Relaxed structures from a DFT study of flake-C10 adsorbed on Ir(211)

They can include metastable forms and reference structures, such as a clean host or a free molecule. Learned potentials proposed many of the starting structures, and made any amorphous part.

A slab (C10Ir120), relaxed in rev-vdW-DF2 with the first 60 atoms held:
130
Lattice="13.643 0 0 -2.7286 13.3674 0 0 0 22.5" pbc="T T F"
Ir 6.822 0 6
Ir -0.273 1.337 6
Ir 6.276 2.674 6
Ir -0.819 4.01 6
Ir 5.73 5.347 6
Ir -1.364 6.684 6
Ir 5.184 8.02 6
Ir -1.91 9.357 6
Ir 4.639 10.694 6
Ir -2.456 12.031 6
Ir 2.183 0.446 6.788
Ir 8.732 1.782 6.788
Ir 1.637 3.119 6.788
Ir 8.186 4.456 6.788
Ir 1.091 5.792 6.788
Ir 7.64 7.129 6.788
Ir 0.546 8.466 6.788
Ir 7.094 9.803 6.788
Ir 0 11.139 6.788
Ir 6.549 12.476 6.788
Ir 11.187 0.891 7.575
Ir 4.093 2.228 7.575
Ir 10.642 3.565 7.575
Ir 3.547 4.901 7.575
Ir 10.096 6.238 7.575
Ir 3.002 7.575 7.575
Ir 9.55 8.912 7.575
Ir 2.456 10.248 7.575
Ir 9.004 11.585 7.575
Ir 1.91 12.922 7.575
Ir 0 0 8.363
Ir 6.549 1.337 8.363
Ir -0.546 2.674 8.363
Ir 6.003 4.01 8.363
Ir -1.091 5.347 8.363
Ir 5.457 6.684 8.363
Ir -1.637 8.02 8.363
Ir 4.912 9.357 8.363
Ir -2.183 10.694 8.363
Ir 4.366 12.031 8.363
Ir 9.004 0.446 9.151
Ir 1.91 1.782 9.151
Ir 8.459 3.119 9.151
Ir 1.364 4.456 9.151
Ir 7.913 5.792 9.151
Ir 0.819 7.129 9.151
Ir 7.367 8.466 9.151
Ir 0.273 9.803 9.151
Ir 6.822 11.139 9.151
Ir -0.273 12.476 9.151
Ir 4.366 0.891 9.938
Ir 10.914 2.228 9.938
Ir 3.82 3.565 9.938
Ir 10.369 4.901 9.938
Ir 3.274 6.238 9.938
Ir 9.823 7.575 9.938
Ir 2.729 8.912 9.938
Ir 9.277 10.248 9.938
Ir 2.183 11.585 9.938
Ir 8.732 12.922 9.938
Ir 6.816 -0.001 10.698
Ir 13.338 1.32 10.748
Ir 6.284 2.675 10.691
Ir 12.797 4.002 10.718
Ir 5.722 5.345 10.709
Ir 12.252 6.682 10.708
Ir 5.156 8.008 10.719
Ir 11.707 9.362 10.725
Ir 4.611 10.689 10.713
Ir 11.164 12.017 10.719
Ir 2.158 0.436 11.466
Ir 8.707 1.773 11.451
Ir 1.604 3.119 11.459
Ir 8.16 4.447 11.459
Ir 1.05 5.77 11.478
Ir 7.608 7.122 11.455
Ir 0.501 8.46 11.461
Ir 7.058 9.795 11.455
Ir -0.042 11.141 11.481
Ir 6.519 12.468 11.461
Ir 4.133 2.249 12.216
Ir 3.529 4.899 12.246
Ir 2.988 7.565 12.247
Ir 1.917 12.934 12.24
Ir 11.174 0.893 12.312
Ir 10.641 3.567 12.28
Ir 10.1 6.238 12.265
Ir 9.556 8.921 12.267
Ir 2.449 10.25 12.255
Ir 8.985 11.574 12.278
Ir 6.529 1.358 13.119
Ir -0.544 2.667 13.098
Ir 5.996 4.012 13.128
Ir 12.527 5.385 13.099
Ir 5.421 6.659 13.143
Ir 11.995 8.034 13.128
Ir 4.877 9.334 13.14
Ir 4.336 12.025 13.123
Ir -2.713 13.351 13.117
Ir -2.162 10.67 13.352
Ir 8.903 0.465 13.756
Ir 2.026 1.837 13.791
Ir 8.45 3.111 13.787
Ir 7.876 5.785 13.773
Ir 0.798 7.124 13.794
Ir 7.285 8.435 13.772
Ir 0.289 9.77 13.795
Ir 6.714 11.075 13.763
Ir -0.206 12.542 13.912
Ir 1.282 4.461 13.963
Ir 4.383 0.916 14.503
Ir 3.806 3.601 14.5
Ir 10.263 4.935 14.515
Ir 3.171 6.222 14.498
Ir 9.685 7.547 14.497
Ir 2.648 8.89 14.501
Ir 2.13 11.561 14.499
Ir 9.095 10.119 14.594
Ir 8.383 12.862 14.585
Ir 10.832 2.246 14.652
C 11.138 11.795 15.002
C 0.214 3.178 15.241
C -1.701 12.926 15.229
C 0.972 1.96 15.455
C 12.494 2.988 15.656
C 9.891 11.605 15.696
C 0.509 0.724 15.973
C 12.034 1.84 16.22
C 9.364 12.773 16.287
C 12.782 0.642 16.448

A slab (C10Ir120), relaxed in rev-vdW-DF2 with the first 60 atoms held:
130
Lattice="13.643 0 0 -2.7286 13.3674 0 0 0 22.5" pbc="T T F"
Ir 6.822 0 6
Ir -0.273 1.337 6
Ir 6.276 2.674 6
Ir -0.819 4.01 6
Ir 5.73 5.347 6
Ir -1.364 6.684 6
Ir 5.184 8.02 6
Ir -1.91 9.357 6
Ir 4.639 10.694 6
Ir -2.456 12.031 6
Ir 2.183 0.446 6.788
Ir 8.732 1.782 6.788
Ir 1.637 3.119 6.788
Ir 8.186 4.456 6.788
Ir 1.091 5.792 6.788
Ir 7.64 7.129 6.788
Ir 0.546 8.466 6.788
Ir 7.094 9.803 6.788
Ir 0 11.139 6.788
Ir 6.549 12.476 6.788
Ir 11.187 0.891 7.575
Ir 4.093 2.228 7.575
Ir 10.642 3.565 7.575
Ir 3.547 4.901 7.575
Ir 10.096 6.238 7.575
Ir 3.002 7.575 7.575
Ir 9.55 8.912 7.575
Ir 2.456 10.248 7.575
Ir 9.004 11.585 7.575
Ir 1.91 12.922 7.575
Ir 0 0 8.363
Ir 6.549 1.337 8.363
Ir -0.546 2.674 8.363
Ir 6.003 4.01 8.363
Ir -1.091 5.347 8.363
Ir 5.457 6.684 8.363
Ir -1.637 8.02 8.363
Ir 4.912 9.357 8.363
Ir -2.183 10.694 8.363
Ir 4.366 12.031 8.363
Ir 9.004 0.446 9.151
Ir 1.91 1.782 9.151
Ir 8.459 3.119 9.151
Ir 1.364 4.456 9.151
Ir 7.913 5.792 9.151
Ir 0.819 7.129 9.151
Ir 7.367 8.466 9.151
Ir 0.273 9.803 9.151
Ir 6.822 11.139 9.151
Ir -0.273 12.476 9.151
Ir 4.366 0.891 9.938
Ir 10.914 2.228 9.938
Ir 3.82 3.565 9.938
Ir 10.369 4.901 9.938
Ir 3.274 6.238 9.938
Ir 9.823 7.575 9.938
Ir 2.729 8.912 9.938
Ir 9.277 10.248 9.938
Ir 2.183 11.585 9.938
Ir 8.732 12.922 9.938
Ir 13.34 1.331 10.715
Ir 6.248 2.672 10.722
Ir 12.807 3.991 10.679
Ir 5.705 5.343 10.733
Ir 12.257 6.684 10.672
Ir 5.162 8.013 10.732
Ir 11.695 9.377 10.708
Ir 4.628 10.688 10.714
Ir 11.159 12.029 10.724
Ir 4.074 13.358 10.719
Ir 1.068 5.79 11.443
Ir 2.142 0.444 11.46
Ir 8.697 1.773 11.456
Ir 1.597 3.125 11.472
Ir 8.155 4.448 11.462
Ir 7.62 7.128 11.459
Ir 0.507 8.492 11.46
Ir 7.068 9.791 11.463
Ir -0.044 11.14 11.451
Ir 6.514 12.461 11.469
Ir 11.178 0.894 12.281
Ir 4.085 2.237 12.251
Ir 10.622 3.571 12.282
Ir 3.522 4.906 12.276
Ir 10.08 6.202 12.302
Ir 3.033 7.573 12.284
Ir 9.533 8.9 12.291
Ir 2.487 10.227 12.287
Ir 9.014 11.565 12.289
Ir 1.923 12.924 12.259
Ir 12.554 5.326 12.933
Ir 11.984 8.007 12.968
Ir 6.556 1.34 13.145
Ir 13.072 2.64 13.108
Ir 4.357 12.022 13.14
Ir 10.911 13.362 13.129
Ir 5.98 3.991 13.176
Ir 5.452 6.674 13.154
Ir 4.888 9.35 13.159
Ir -2.19 10.726 13.341
Ir 0.766 7.1 13.709
Ir 8.98 0.453 13.787
Ir 1.88 1.804 13.79
Ir 8.433 3.122 13.772
Ir 7.863 5.762 13.763
Ir 7.317 8.453 13.792
Ir 0.299 9.898 13.794
Ir 6.789 11.118 13.797
Ir -0.269 12.533 13.784
Ir 1.231 4.388 13.945
Ir 4.29 0.892 14.496
Ir 10.833 2.238 14.526
Ir 3.723 3.529 14.512
Ir 2.138 11.622 14.522
Ir 8.607 12.904 14.514
Ir 3.135 6.156 14.584
Ir 9.745 7.412 14.584
Ir 2.552 8.879 14.635
Ir 9.133 10.232 14.637
Ir 10.93 4.967 14.776
C -1.934 9.866 15.17
C 0.286 5.561 15.409
C -0.634 9.508 15.519
C -1.117 5.889 15.716
C 1.387 6.474 15.69
C 10.617 9.096 15.665
C 1.117 7.876 15.858
C 10.973 7.786 16.069
C -0.263 8.262 16.121
C -1.346 7.255 16.213

A slab (C10Ir120), relaxed in rev-vdW-DF2 with the first 60 atoms held:
130
Lattice="13.643 0 0 -2.7286 13.3674 0 0 0 22.5" pbc="T T F"
Ir 6.822 0 6
Ir -0.273 1.337 6
Ir 6.276 2.674 6
Ir -0.819 4.01 6
Ir 5.73 5.347 6
Ir -1.364 6.684 6
Ir 5.184 8.02 6
Ir -1.91 9.357 6
Ir 4.639 10.694 6
Ir -2.456 12.031 6
Ir 2.183 0.446 6.788
Ir 8.732 1.782 6.788
Ir 1.637 3.119 6.788
Ir 8.186 4.456 6.788
Ir 1.091 5.792 6.788
Ir 7.64 7.129 6.788
Ir 0.546 8.466 6.788
Ir 7.094 9.803 6.788
Ir 0 11.139 6.788
Ir 6.549 12.476 6.788
Ir 11.187 0.891 7.575
Ir 4.093 2.228 7.575
Ir 10.642 3.565 7.575
Ir 3.547 4.901 7.575
Ir 10.096 6.238 7.575
Ir 3.002 7.575 7.575
Ir 9.55 8.912 7.575
Ir 2.456 10.248 7.575
Ir 9.004 11.585 7.575
Ir 1.91 12.922 7.575
Ir 0 0 8.363
Ir 6.549 1.337 8.363
Ir -0.546 2.674 8.363
Ir 6.003 4.01 8.363
Ir -1.091 5.347 8.363
Ir 5.457 6.684 8.363
Ir -1.637 8.02 8.363
Ir 4.912 9.357 8.363
Ir -2.183 10.694 8.363
Ir 4.366 12.031 8.363
Ir 9.004 0.446 9.151
Ir 1.91 1.782 9.151
Ir 8.459 3.119 9.151
Ir 1.364 4.456 9.151
Ir 7.913 5.792 9.151
Ir 0.819 7.129 9.151
Ir 7.367 8.466 9.151
Ir 0.273 9.803 9.151
Ir 6.822 11.139 9.151
Ir -0.273 12.476 9.151
Ir 4.366 0.891 9.938
Ir 10.914 2.228 9.938
Ir 3.82 3.565 9.938
Ir 10.369 4.901 9.938
Ir 3.274 6.238 9.938
Ir 9.823 7.575 9.938
Ir 2.729 8.912 9.938
Ir 9.277 10.248 9.938
Ir 2.183 11.585 9.938
Ir 8.732 12.922 9.938
Ir 13.351 1.336 10.726
Ir 6.253 2.664 10.716
Ir 12.799 4.003 10.715
Ir 5.706 5.342 10.723
Ir 12.254 6.682 10.717
Ir 5.163 7.997 10.706
Ir 11.723 9.358 10.712
Ir 4.61 10.694 10.706
Ir 11.173 12.031 10.719
Ir 4.07 13.352 10.74
Ir 7.603 7.114 11.45
Ir -0.029 11.139 11.448
Ir 2.158 0.444 11.453
Ir 8.695 1.755 11.466
Ir 1.605 3.124 11.464
Ir 8.15 4.441 11.455
Ir 1.058 5.789 11.459
Ir 0.513 8.461 11.46
Ir 7.064 9.784 11.461
Ir 6.517 12.467 11.46
Ir 10.645 3.556 12.25
Ir 11.178 0.886 12.273
Ir 4.102 2.243 12.269
Ir 3.555 4.931 12.287
Ir 10.096 6.243 12.253
Ir 2.993 7.577 12.271
Ir 9.567 8.935 12.272
Ir 2.435 10.254 12.265
Ir 9.03 11.588 12.264
Ir 1.917 12.928 12.282
Ir 4.891 9.345 12.972
Ir 13.636 -0.001 13.134
Ir 6.53 1.352 13.126
Ir 13.091 2.671 13.147
Ir 6.01 4.007 13.141
Ir 12.546 5.341 13.135
Ir 11.427 10.704 13.134
Ir -1.632 8.028 13.152
Ir 4.309 12.006 13.323
Ir 5.48 6.645 13.373
Ir 6.813 11.145 13.746
Ir 1.879 1.787 13.773
Ir 8.456 3.098 13.789
Ir 1.333 4.477 13.793
Ir 7.946 5.738 13.781
Ir 0.768 7.104 13.775
Ir 7.446 8.392 13.786
Ir 0.215 9.822 13.768
Ir -0.315 12.486 13.781
Ir 8.955 0.491 13.913
Ir 4.235 0.894 14.512
Ir 10.858 2.255 14.515
Ir 3.701 3.552 14.51
Ir 10.312 4.882 14.495
Ir 9.816 7.52 14.516
Ir 1.997 11.595 14.542
Ir 3.149 6.214 14.633
Ir 2.58 8.982 14.55
Ir 9.192 10.183 14.612
Ir 8.706 12.985 14.574
C 5.426 7.544 15.205
C 4.952 11.524 15.27
C 6.036 12.46 15.402
C 4.115 7.888 15.64
C 6.504 8.357 15.553
C 7.366 11.981 15.755
C 3.974 9.281 15.909
C 7.558 10.556 15.877
C 5.018 10.227 15.986
C 6.396 9.687 16.082
